Relaxed structures: R-3 Y6WO12(10-11) on R-3c Al2O3(0001)

2 cells of Y6WO12(10-11) on 4 of Al2O3(0001), with [10-1-2] along [10-10]; the film is strained by −1.7% and −2.5% in the plane and +2.1% along its normal. The learned potential PET-MAD placed the film on the substrate, for up to three pairs of terminations. DFT then relaxed up to 6 Å on each side of the interface, with the rest of the substrate held and the rest of the film rigid, and the same atoms of each slab alone.

The interface (64 Al, 168 O, 6 W and 36 Y atoms), relaxed in r2SCAN+rVV10:
274
Lattice="0 8.2256 0 -9.4981 0 0 0 0 50.4" pbc="T T F"
Al -4.748 2.742 7.379
Al 0.001 2.742 7.379
Al -7.123 6.855 7.379
Al -2.374 6.855 7.379
O -6.249 0.062 7.572
O -1.5 0.062 7.572
O -8.694 1.268 7.572
O -3.945 1.268 7.572
O -6.427 2.781 7.571
O -1.678 2.781 7.571
O -8.623 4.175 7.572
O -3.874 4.175 7.572
O -6.32 5.381 7.572
O -1.571 5.381 7.572
O -8.802 6.894 7.571
O -4.053 6.894 7.571
Al -7.123 1.37 8.454
Al -2.374 1.37 8.454
Al -4.749 5.483 8.454
Al 0 5.483 8.454
Al -4.749 0 8.718
Al 0 0 8.718
Al -7.123 4.112 8.718
Al -2.374 4.112 8.718
O -7.861 0.089 9.719
O -3.112 0.089 9.719
O -5.646 1.371 9.72
O -0.896 1.371 9.72
O -7.864 2.649 9.718
O -3.115 2.649 9.718
O -5.486 4.202 9.719
O -0.737 4.202 9.719
O -8.02 5.484 9.72
O -3.271 5.484 9.72
O -5.489 6.762 9.718
O -0.74 6.762 9.718
Al -4.749 2.741 10.593
Al 0 2.741 10.593
Al -7.123 6.854 10.593
Al -2.375 6.854 10.593
Al -7.124 1.371 11.05
Al -2.375 1.371 11.05
Al -4.749 5.484 11.05
Al 0 5.484 11.05
O -8.771 1.482 11.896
O -4.022 1.482 11.896
O -6.203 2.742 11.896
O -1.454 2.742 11.896
O -8.771 4.001 11.896
O -4.022 4.001 11.896
O -6.396 5.595 11.896
O -1.647 5.595 11.896
O -8.578 6.855 11.896
O -3.829 6.855 11.896
O -6.396 8.114 11.896
O -1.647 8.114 11.896
Al -4.749 0 12.734
Al 0 0 12.734
Al -7.124 4.113 12.734
Al -2.375 4.113 12.734
Al -4.749 2.742 13.216
Al 0 2.742 13.216
Al -7.124 6.855 13.216
Al -2.375 6.855 13.216
O -8.044 0 14.054
O -3.295 0 14.054
O -5.476 1.26 14.054
O -0.727 1.26 14.054
O -7.851 2.853 14.054
O -3.102 2.853 14.054
O -5.669 4.113 14.054
O -0.92 4.113 14.054
O -7.851 5.372 14.054
O -3.102 5.372 14.054
O -5.476 6.966 14.054
O -0.727 6.966 14.054
Al -7.124 1.371 14.893
Al -2.375 1.371 14.893
Al -4.749 5.484 14.893
Al 0 5.484 14.893
Al -4.749 0 15.375
Al 0 0 15.375
Al -7.124 4.113 15.375
Al -2.375 4.113 15.375
O -6.396 0.111 16.213
O -1.647 0.111 16.213
O -8.578 1.371 16.213
O -3.829 1.371 16.213
O -6.396 2.631 16.213
O -1.647 2.631 16.213
O -8.771 4.224 16.213
O -4.022 4.224 16.213
O -6.203 5.484 16.213
O -1.454 5.484 16.213
O -8.771 6.743 16.213
O -4.022 6.743 16.213
Al -4.749 2.742 17.051
Al 0 2.742 17.051
Al -7.124 6.855 17.051
Al -2.375 6.855 17.051
Al -7.124 1.371 17.534
Al -2.375 1.371 17.534
Al -4.749 5.484 17.534
Al 0 5.484 17.534
O -5.476 1.482 18.372
O -0.727 1.482 18.372
O -8.044 2.742 18.372
O -3.295 2.742 18.372
O -5.476 4.001 18.372
O -0.727 4.001 18.372
O -7.851 5.595 18.372
O -3.102 5.595 18.372
O -5.669 6.855 18.372
O -0.92 6.855 18.372
O -7.851 8.114 18.372
O -3.102 8.114 18.372
Al -4.751 0.007 19.225
Al -7.083 4.118 19.228
Al -2.404 4.148 19.244
Al -0.021 8.186 19.193
Al -9.493 2.751 19.549
Al -4.743 2.725 19.729
Al -7.108 6.87 19.713
Al -2.386 6.854 19.722
O -6.212 0.01 20.538
O -1.459 0.017 20.528
O -3.99 1.24 20.524
O -6.387 5.384 20.542
O -1.639 5.353 20.541
O -8.777 6.978 20.465
O -6.394 2.854 20.57
O -8.653 4.067 20.592
O -3.81 4.107 20.557
O -4.043 6.923 20.564
O -8.781 1.421 20.654
O -1.5 2.789 20.676
Al -9.476 5.52 21.5
Al -2.424 1.31 21.593
Al -7.077 1.354 21.635
Al -4.748 5.514 21.584
Al -7.085 4.19 21.842
Al -9.465 8.167 21.795
Al -4.795 8.164 21.828
Al -2.407 4.115 21.926
Al -0.015 2.682 22.037
O -7.911 0.053 22.62
O -0.68 6.76 22.578
O -3.189 0.015 22.692
O -5.585 1.291 22.677
O -0.83 1.274 22.74
O -3.144 2.651 22.663
O -7.881 2.79 22.742
O -0.746 4.154 22.723
O -5.512 4.254 22.703
O -7.989 5.52 22.672
O -3.248 5.468 22.761
O -5.487 6.84 22.885
Al -4.81 2.738 23.194
Al -2.248 6.827 23.239
Al -7.153 7.022 23.664
Y -8.756 4.385 24.579
O -1.815 7.4 24.815
O -5.043 2.748 24.899
Y -3.675 0.556 24.976
Y -4.832 5.145 25.003
O -7.034 5.722 25.024
Y -0.246 0.863 25.114
O -7.531 0.002 25.175
O -2.847 4.57 25.485
O -2.08 1.777 25.596
O -8.577 2.675 25.959
O -4.121 6.923 26.142
O -9.369 5.322 26.392
Y -6.564 1.785 26.466
Y -1.909 6.079 26.632
O -4.528 1.247 26.843
Y -7.837 6.808 26.935
Y -3.224 2.986 26.993
O -5.292 4.263 27.18
O -0.348 8.101 27.197
O -6.605 0.035 27.889
O -1.759 4.211 27.969
Y -9.113 3.741 28.1
Y -4.349 7.848 28.203
O -2.497 1.247 28.593
O -7.413 5.278 28.586
O -6.867 2.723 28.682
O -2.167 6.895 28.789
W -1.012 0.209 29.04
W -5.788 4.288 29.014
O -9.376 1.757 29.238
O -4.686 5.851 29.295
O -4.25 3.28 29.487
O -9.003 7.417 29.618
Y -7.227 0.699 29.917
Y -2.451 4.817 29.951
O -5.012 0.307 30.136
O -0.263 4.42 30.136
O -1.54 0.456 30.894
O -6.289 4.569 30.894
Y -3.599 1.652 31.055
Y -8.348 5.765 31.055
Y -0.222 2.599 31.492
Y -4.971 6.711 31.492
O -2.252 3.289 31.621
O -7.001 7.402 31.621
O -7.693 1.777 31.768
O -2.944 5.89 31.768
O -3.865 0.055 32.656
O -8.614 4.168 32.656
O -4.559 2.656 32.804
O -9.308 6.768 32.804
Y -6.589 3.346 32.935
Y -1.84 7.459 32.935
Y -7.962 0.18 33.369
Y -3.213 4.293 33.369
O -0.523 1.376 33.532
O -5.272 5.489 33.532
O -6.548 1.523 34.289
O -1.799 5.636 34.289
Y -4.354 1.129 34.495
Y -9.103 5.242 34.495
O -2.574 2.658 34.909
O -7.323 6.77 34.909
O -2.127 0.083 35.185
O -6.877 4.196 35.185
W -1.031 1.646 35.399
W -5.78 5.759 35.399
O -9.434 3.208 35.614
O -4.685 7.321 35.614
O -8.985 0.636 35.885
O -4.236 4.748 35.885
Y -7.207 2.162 36.301
Y -2.458 6.275 36.301
O -5.012 1.766 36.509
O -0.263 5.879 36.509
O -1.54 1.915 37.266
O -6.289 6.027 37.266
Y -3.599 3.111 37.428
Y -8.348 7.224 37.428
Y -0.148 4.099 37.838
Y -4.897 8.212 37.838
O -6.957 0.599 37.966
O -2.208 4.712 37.966
O -7.639 3.239 38.13
O -2.89 7.351 38.13
O -3.888 1.568 39.045
O -8.637 5.681 39.045
O -9.295 0.048 39.258
Y -1.872 0.74 39.321
O -4.546 4.161 39.258
Y -6.621 4.852 39.321
Y -7.814 1.583 39.688
Y -3.065 5.696 39.688
O -0.405 2.739 39.82
O -5.154 6.852 39.82
O -6.705 3.118 40.732
O -1.956 7.231 40.732
Y -4.396 2.789 41.186
Y -9.145 6.902 41.186
O -7.267 0.105 41.376
O -2.518 4.218 41.376
W -0.93 3.217 41.513
W -5.679 7.33 41.513
O -2.162 1.698 41.579
O -6.911 5.811 41.579
O -4.707 0.644 41.667
O -9.456 4.757 41.667
Y -7.263 3.828 42.641
Y -2.514 7.941 42.641
O -9.288 2.475 42.695
O -4.539 6.588 42.695
O -5.345 3.321 43.026
O -0.596 7.434 43.026

The strained slab of R-3 Y6WO12(10-11) alone (72 O, 6 W and 36 Y atoms), relaxed in r2SCAN+rVV10:
114
Lattice="0 8.2256 0 -9.4981 0 0 0 0 32" pbc="T T F"
O -6.379 3.276 6.82
O -1.63 7.389 6.82
Y -3.504 0.203 6.936
Y -8.253 4.316 6.937
O -2.185 1.779 7.309
O -6.934 5.892 7.309
O -7.683 0.311 7.504
Y -0.263 0.816 7.457
O -2.933 4.423 7.504
Y -5.012 4.928 7.457
O -8.742 2.705 8.329
O -3.993 6.818 8.329
O -4.518 1.209 8.561
Y -6.619 1.853 8.59
O -9.267 5.322 8.561
Y -1.87 5.966 8.59
Y -3.07 2.814 9.028
Y -7.819 6.927 9.028
O -5.157 3.98 9.382
O -0.408 8.093 9.382
O -6.521 0.07 10.062
O -1.772 4.183 10.062
Y -9.094 3.786 10.279
Y -4.345 7.899 10.279
O -2.556 1.192 10.675
O -7.305 5.305 10.675
O -6.896 2.751 10.924
O -2.147 6.864 10.924
W -1.029 0.163 11.225
W -5.778 4.276 11.225
O -9.432 1.745 11.39
O -4.682 5.858 11.39
O -4.251 3.293 11.758
O -9 7.406 11.758
Y -7.214 0.703 12.068
Y -2.465 4.816 12.068
O -5.014 0.309 12.294
O -0.265 4.422 12.294
O -1.542 0.458 13.052
O -6.291 4.571 13.052
Y -3.602 1.654 13.213
Y -8.351 5.767 13.213
Y -0.224 2.601 13.65
Y -4.973 6.713 13.65
O -2.255 3.291 13.779
O -7.004 7.404 13.779
O -7.696 1.779 13.926
O -2.946 5.892 13.926
O -3.867 0.057 14.814
O -8.616 4.17 14.814
O -4.561 2.658 14.962
O -9.31 6.771 14.962
Y -6.592 3.348 15.093
Y -1.843 7.461 15.093
Y -7.964 0.182 15.527
Y -3.215 4.295 15.527
O -0.525 1.378 15.69
O -5.274 5.491 15.69
O -6.55 1.525 16.447
O -1.801 5.638 16.447
Y -4.357 1.131 16.653
Y -9.106 5.244 16.653
O -2.577 2.66 17.067
O -7.326 6.772 17.067
O -2.13 0.085 17.343
O -6.879 4.198 17.343
W -1.034 1.648 17.557
W -5.783 5.761 17.557
O -9.437 3.21 17.772
O -4.688 7.323 17.772
O -8.988 0.638 18.043
O -4.239 4.75 18.043
Y -7.209 2.164 18.459
Y -2.46 6.277 18.459
O -5.014 1.768 18.667
O -0.265 5.881 18.667
O -1.542 1.917 19.424
O -6.291 6.029 19.424
Y -3.602 3.113 19.586
Y -8.351 7.226 19.586
Y -0.151 4.102 19.996
Y -4.9 8.214 19.996
O -6.96 0.601 20.123
O -2.211 4.714 20.123
O -7.641 3.241 20.288
O -2.892 7.353 20.288
O -3.891 1.57 21.203
O -8.64 5.683 21.203
O -9.298 0.05 21.416
O -4.548 4.163 21.416
Y -1.874 0.742 21.479
Y -6.623 4.854 21.479
Y -7.817 1.585 21.846
Y -3.068 5.698 21.846
O -0.407 2.741 21.977
O -5.157 6.854 21.977
O -6.707 3.12 22.89
O -1.958 7.233 22.89
Y -4.398 2.792 23.343
Y -9.147 6.904 23.343
O -7.269 0.107 23.534
O -2.52 4.22 23.534
O -2.164 1.7 23.737
W -0.933 3.219 23.671
O -6.913 5.813 23.737
W -5.682 7.332 23.671
O -4.71 0.646 23.825
O -9.459 4.759 23.825
Y -7.265 3.831 24.799
Y -2.516 7.943 24.799
O -9.29 2.478 24.853
O -4.541 6.59 24.853
O -5.348 3.323 25.184
O -0.599 7.436 25.184

The interface (64 Al, 168 O, 6 W and 36 Y atoms), relaxed in r2SCAN+rVV10:
274
Lattice="0 8.2256 0 -9.4981 0 0 0 0 50.4" pbc="T T F"
Al -4.748 2.742 7.575
Al 0.001 2.742 7.575
Al -7.123 6.855 7.575
Al -2.374 6.855 7.575
O -6.249 0.062 7.767
O -1.5 0.062 7.767
O -8.694 1.268 7.767
O -3.945 1.268 7.767
O -6.427 2.781 7.767
O -1.678 2.781 7.767
O -8.623 4.175 7.767
O -3.874 4.175 7.767
O -6.32 5.381 7.767
O -1.571 5.381 7.767
O -8.802 6.894 7.767
O -4.053 6.894 7.767
Al -7.123 1.37 8.65
Al -2.374 1.37 8.65
Al -4.749 5.483 8.65
Al 0 5.483 8.65
Al -4.749 0 8.913
Al 0 0 8.913
Al -7.123 4.112 8.913
Al -2.374 4.112 8.913
O -7.861 0.089 9.914
O -3.112 0.089 9.914
O -5.646 1.371 9.915
O -0.896 1.371 9.915
O -7.864 2.649 9.914
O -3.115 2.649 9.914
O -5.486 4.202 9.914
O -0.737 4.202 9.914
O -8.02 5.484 9.915
O -3.271 5.484 9.915
O -5.489 6.762 9.914
O -0.74 6.762 9.914
Al -4.749 2.741 10.789
Al 0 2.741 10.789
Al -7.123 6.854 10.789
Al -2.375 6.854 10.789
Al -7.124 1.371 11.246
Al -2.375 1.371 11.246
Al -4.749 5.484 11.246
Al 0 5.484 11.246
O -8.771 1.482 12.091
O -4.022 1.482 12.091
O -6.203 2.742 12.091
O -1.454 2.742 12.091
O -8.771 4.001 12.091
O -4.022 4.001 12.091
O -6.396 5.595 12.091
O -1.647 5.595 12.091
O -8.578 6.855 12.091
O -3.829 6.855 12.091
O -6.396 8.114 12.091
O -1.647 8.114 12.091
Al -4.749 0 12.929
Al 0 0 12.929
Al -7.124 4.113 12.929
Al -2.375 4.113 12.929
Al -4.749 2.742 13.412
Al 0 2.742 13.412
Al -7.124 6.855 13.412
Al -2.375 6.855 13.412
O -8.044 0 14.25
O -3.295 0 14.25
O -5.476 1.26 14.25
O -0.727 1.26 14.25
O -7.851 2.853 14.25
O -3.102 2.853 14.25
O -5.669 4.113 14.25
O -0.92 4.113 14.25
O -7.851 5.372 14.25
O -3.102 5.372 14.25
O -5.476 6.966 14.25
O -0.727 6.966 14.25
Al -7.124 1.371 15.088
Al -2.375 1.371 15.088
Al -4.749 5.484 15.088
Al 0 5.484 15.088
Al -4.749 0 15.571
Al 0 0 15.571
Al -7.124 4.113 15.571
Al -2.375 4.113 15.571
O -6.396 0.111 16.409
O -1.647 0.111 16.409
O -8.578 1.371 16.409
O -3.829 1.371 16.409
O -6.396 2.631 16.409
O -1.647 2.631 16.409
O -8.771 4.224 16.409
O -4.022 4.224 16.409
O -6.203 5.484 16.409
O -1.454 5.484 16.409
O -8.771 6.743 16.409
O -4.022 6.743 16.409
Al -4.749 2.742 17.247
Al 0 2.742 17.247
Al -7.124 6.855 17.247
Al -2.375 6.855 17.247
Al -7.124 1.371 17.729
Al -2.375 1.371 17.729
Al -4.749 5.484 17.729
Al 0 5.484 17.729
O -5.476 1.482 18.567
O -0.727 1.482 18.567
O -8.044 2.742 18.567
O -3.295 2.742 18.567
O -5.476 4.001 18.567
O -0.727 4.001 18.567
O -7.851 5.595 18.567
O -3.102 5.595 18.567
O -5.669 6.855 18.567
O -0.92 6.855 18.567
O -7.851 8.114 18.567
O -3.102 8.114 18.567
Al -9.457 0.003 19.428
Al -7.13 4.118 19.437
Al -2.394 4.081 19.385
Al -4.769 0.029 19.451
Al -2.376 6.863 19.734
Al -9.488 2.749 19.898
Al -4.767 2.747 19.922
Al -7.108 6.835 19.911
O -8.781 1.269 20.739
O -4.022 1.261 20.737
O -1.648 2.872 20.694
O -8.604 4.103 20.749
O -3.842 4.137 20.721
O -6.366 5.35 20.744
O -8.763 6.959 20.745
O -6.182 8.219 20.749
O -6.424 2.82 20.764
O -1.652 5.508 20.812
O -3.878 6.914 20.84
O -1.53 8.184 20.795
Al -7.112 1.388 21.742
Al -2.402 1.431 21.716
Al -4.795 5.401 21.821
Al -9.455 5.473 21.777
Al -2.385 4.081 21.967
Al -4.779 0.048 22.14
Al -9.475 0.062 22.057
Al -7.135 4.023 22.077
Al -2.377 6.849 22.197
O -7.875 0.133 22.832
O -3.068 2.705 22.805
O -7.994 5.377 22.846
O -3.104 0.07 22.863
O -0.881 1.394 22.911
O -0.846 4.24 22.909
O -3.189 5.449 22.893
O -5.492 6.771 22.86
O -0.748 6.861 22.892
O -5.657 1.387 22.969
O -5.565 4.112 22.991
O -7.917 2.681 23.059
Al -7.196 6.838 23.248
Al -0.081 2.823 23.664
Al -4.522 2.67 23.765
Y -1.874 0.594 24.913
O -4.034 1.401 24.977
O -4.02 3.993 25.04
Y -2.123 4.994 25.009
O -7.271 6.821 24.95
Y -7.066 1.104 25.077
Y -5.896 5.077 25.234
O -9.142 0.65 25.321
O -0.696 3.209 25.318
O -4.769 6.89 25.94
O -1.6 6.901 25.979
O -6.382 3.017 26.054
Y -8.846 6.978 26.469
Y -4.008 2.539 26.763
O -1.861 1.553 27.097
O -6.978 0.128 27.155
O -2.395 4.169 27.178
O -9.197 4.66 27.444
O -6.588 5.671 27.383
W -0.786 3.121 27.501
W -5.46 7.213 27.596
O -4.343 0.566 27.858
O -8.823 2.12 27.987
Y -7.007 3.583 28.28
O -4.04 6.284 28.375
Y -2.265 7.683 28.352
O -0.054 7.332 28.483
O -4.872 3.257 28.601
O -1.25 3.363 29.315
Y -8.088 0.43 29.478
Y -3.356 4.546 29.524
O -6.091 7.558 29.48
Y -9.444 5.526 29.908
Y -4.783 1.361 29.985
O -6.806 2.1 30.02
O -1.961 6.18 30.079
O -2.706 0.55 30.196
O -7.455 4.663 30.196
O -3.626 2.94 31.084
O -8.376 7.053 31.084
O -9.069 1.428 31.232
O -4.32 5.541 31.232
Y -1.602 2.119 31.362
Y -6.351 6.232 31.362
Y -7.723 3.066 31.797
Y -2.974 7.178 31.797
O -5.033 0.149 31.959
O -0.284 4.262 31.959
O -1.56 0.295 32.717
O -6.309 4.408 32.717
Y -4.116 4.015 32.923
Y -8.865 8.128 32.923
O -7.085 1.43 33.337
O -2.336 5.543 33.337
O -1.889 2.969 33.613
O -6.638 7.082 33.613
W -5.542 0.419 33.827
W -0.793 4.532 33.827
O -4.447 1.981 34.042
O -9.196 6.094 34.042
O -8.747 3.521 34.312
O -3.998 7.634 34.312
Y -2.219 0.935 34.729
Y -6.968 5.047 34.729
O -0.024 0.539 34.936
O -4.773 4.652 34.936
O -6.05 0.687 35.694
O -1.301 4.8 35.694
Y -8.11 1.884 35.855
Y -3.361 5.997 35.855
Y -4.733 2.83 36.292
Y -9.482 6.943 36.292
O -6.763 3.521 36.421
O -2.014 7.633 36.421
O -2.706 2.009 36.568
O -7.455 6.122 36.568
O -8.376 0.286 37.457
O -3.626 4.399 37.457
O -9.069 2.887 37.604
O -4.32 7 37.604
Y -1.602 3.578 37.735
Y -6.351 7.691 37.735
Y -2.959 0.429 38.182
Y -7.708 4.542 38.182
O -5.042 1.599 38.269
O -0.293 5.712 38.269
O -1.569 1.785 39.167
O -6.318 5.898 39.167
Y -8.919 1.338 39.268
Y -4.17 5.451 39.268
O -7.149 2.845 39.708
O -2.4 6.958 39.708
O -6.616 0.308 39.944
O -1.867 4.421 39.944
W -5.497 1.802 40.141
W -0.748 5.915 40.141
O -4.473 3.438 40.298
O -9.222 7.551 40.298
O -3.941 0.839 40.563
O -8.691 4.952 40.563
Y -2.224 2.471 41.329
Y -6.973 6.584 41.329
O -0.019 1.962 41.488
O -4.768 6.075 41.488
Y -7.881 3.273 41.81
Y -3.132 7.386 41.81
O -5.949 2.163 41.949
O -1.2 6.276 41.949
Y -0.085 0.005 42.485
Y -4.834 4.118 42.485
O -2.152 0.734 42.759
O -2.858 3.807 42.827
O -6.901 4.847 42.759
O -7.607 7.919 42.827

The strained slab of R-3 Y6WO12(10-11) alone (72 O, 6 W and 36 Y atoms), relaxed in r2SCAN+rVV10:
114
Lattice="0 8.2256 0 -9.4981 0 0 0 0 32" pbc="T T F"
O -3.494 1.127 7.029
O -8.243 5.24 7.029
O -8.937 0.095 7.074
O -4.187 4.208 7.074
Y -1.509 0.827 7.335
Y -6.258 4.94 7.335
O -0.395 2.779 7.872
O -5.144 6.892 7.872
Y -7.952 1.678 7.994
Y -3.203 5.791 7.994
O -6.314 2.987 8.35
O -1.565 7.1 8.35
Y -4.118 2.484 8.5
Y -8.867 6.597 8.5
O -7.131 0.011 9.262
O -2.382 4.125 9.261
O -1.863 1.509 9.533
O -6.612 5.622 9.533
W -0.838 3.146 9.684
W -5.587 7.259 9.684
O -4.459 0.52 9.886
O -9.208 4.633 9.886
O -8.686 2.1 10.113
O -3.937 6.213 10.113
Y -6.916 3.607 10.556
Y -2.167 7.719 10.556
O -4.762 3.166 10.657
O -0.013 7.279 10.657
Y -8.122 0.409 11.649
O -1.298 3.343 11.558
Y -3.373 4.522 11.649
O -6.047 7.455 11.558
Y -4.726 1.382 12.084
Y -9.476 5.495 12.084
O -6.761 2.059 12.222
O -2.012 6.172 12.222
O -2.71 0.546 12.372
O -7.459 4.659 12.372
O -3.631 2.937 13.26
O -8.38 7.049 13.26
O -9.074 1.424 13.408
O -4.324 5.537 13.408
Y -1.606 2.115 13.539
Y -6.355 6.228 13.539
Y -7.728 3.062 13.973
Y -2.978 7.175 13.973
O -5.038 0.145 14.136
O -0.288 4.258 14.136
O -1.565 0.292 14.893
O -6.314 4.404 14.893
Y -4.12 4.011 15.099
Y -8.869 8.124 15.099
O -7.089 1.426 15.513
O -2.34 5.539 15.513
O -1.893 2.965 15.789
O -6.643 7.078 15.789
W -5.546 0.415 16.003
W -0.797 4.528 16.003
O -4.451 1.977 16.218
O -9.2 6.09 16.218
O -8.751 3.517 16.489
O -4.002 7.63 16.489
Y -2.224 0.931 16.905
Y -6.973 5.043 16.905
O -0.029 0.535 17.113
O -4.778 4.648 17.113
O -6.055 0.683 17.87
O -1.305 4.796 17.87
Y -8.114 1.88 18.032
Y -3.365 5.993 18.032
Y -4.737 2.826 18.468
Y -9.486 6.939 18.468
O -6.767 3.517 18.598
O -2.018 7.629 18.598
O -2.71 2.005 18.744
O -7.459 6.118 18.744
O -8.38 0.282 19.633
O -3.631 4.395 19.633
O -9.074 2.883 19.78
O -4.324 6.996 19.78
Y -1.606 3.574 19.911
Y -6.355 7.687 19.911
Y -2.963 0.425 20.358
O -5.046 1.595 20.445
Y -7.712 4.538 20.358
O -0.297 5.708 20.445
O -1.573 1.781 21.343
O -6.322 5.894 21.343
Y -8.923 1.334 21.444
Y -4.174 5.447 21.444
O -7.153 2.842 21.884
O -2.404 6.954 21.884
O -6.621 0.304 22.12
O -1.872 4.417 22.12
W -5.502 1.798 22.318
W -0.753 5.911 22.318
O -4.477 3.434 22.474
O -9.226 7.547 22.474
O -3.946 0.835 22.74
O -8.695 4.948 22.74
Y -2.228 2.467 23.505
Y -6.977 6.58 23.505
O -0.023 1.958 23.664
O -4.772 6.071 23.664
Y -7.885 3.269 23.987
Y -3.136 7.382 23.987
O -5.954 2.159 24.125
O -1.204 6.272 24.125
Y -0.09 0.001 24.661
Y -4.839 4.114 24.661
O -2.156 0.73 24.935
O -6.905 4.843 24.935
O -2.862 3.803 25.004
O -7.612 7.915 25.004
